Relaxed crystal structures

Rb2TeCl6 (Fm-3m), relaxed in r2SCAN+rVV10:
{"group": "Fm-3m", "cell": {"a": 10.145}, "sites": [["Rb", "8c", 0.25, 0.25, 0.25], ["Te", "4a", 0, 0, 0], ["Cl", "24e", 0.2507, 0, 0]]}

PbCd2Cl6 (P-31m), relaxed in r2SCAN+rVV10:
{"group": "P-31m", "cell": {"a": 6.725, "c": 6.178}, "sites": [["Pb", "1a", 0, 0, 0], ["Cd", "2d", "1/3", "2/3", 0.5], ["Cl", "6k", 0.3577, 0, 0.26]]}

Cs2TeCl6 (Fm-3m), relaxed in r2SCAN+rVV10:
{"group": "Fm-3m", "cell": {"a": 10.37}, "sites": [["Cs", "8c", 0.25, 0.25, 0.25], ["Te", "4a", 0, 0, 0], ["Cl", "24e", 0.2462, 0, 0]]}

BaAg2Cl6 (Immm), relaxed in r2SCAN+rVV10:
{"group": "Immm", "cell": {"a": 5.212, "b": 5.654, "c": 15.888}, "sites": [["Ag", "4i", 0, 0, 0.2536], ["Ba", "2b", 0, 0.5, 0.5], ["Cl", "4i", 0, 0, 0.1032], ["Cl", "4i", 0, 0, 0.4037], ["Cl", "4j", 0.5, 0, 0.2461]]}

SrCd2Cl6 (P-31m), relaxed in r2SCAN+rVV10:
{"group": "P-31m", "cell": {"a": 6.706, "c": 6.243}, "sites": [["Sr", "1a", 0, 0, 0], ["Cd", "2d", "1/3", "2/3", 0.5], ["Cl", "6k", 0.3565, 0, 0.2619]]}

BaCd2Cl6 (P-31m), relaxed in r2SCAN+rVV10:
{"group": "P-31m", "cell": {"a": 6.777, "c": 6.57}, "sites": [["Ba", "1a", 0, 0, 0], ["Cd", "2d", "1/3", "2/3", 0.5], ["Cl", "6k", 0.3688, 0, 0.2705]]}

BaSn2Cl6 (C2/m), relaxed in r2SCAN+rVV10:
{"group": "C2/m", "cell": {"a": 11.079, "b": 5.437, "c": 9.778, "beta": 114.28}, "sites": [["Ba", "2a", 0, 0, 0], ["Sn", "4i", 0.2201, 0, 0.6545], ["Cl", "4i", 0.0012, 0, 0.6789], ["Cl", "4i", 0.2889, 0, 0.293], ["Cl", "4i", 0.3329, 0, 0.9476]]}

BaSn2Cl6 (P-31m), relaxed in r2SCAN+rVV10:
{"group": "P-31m", "cell": {"a": 7.247, "c": 6.548}, "sites": [["Ba", "1a", 0, 0, 0], ["Sn", "2d", "1/3", "2/3", 0.5], ["Cl", "6k", 0.3543, 0, 0.2562]]}

Ca2SnCl6 (P-31m), relaxed in r2SCAN+rVV10:
{"group": "P-31m", "cell": {"a": 6.964, "c": 6.024}, "sites": [["Ca", "2c", "1/3", "2/3", 0], ["Sn", "1b", 0, 0, 0.5], ["Cl", "6k", 0.346, 0, 0.2476]]}
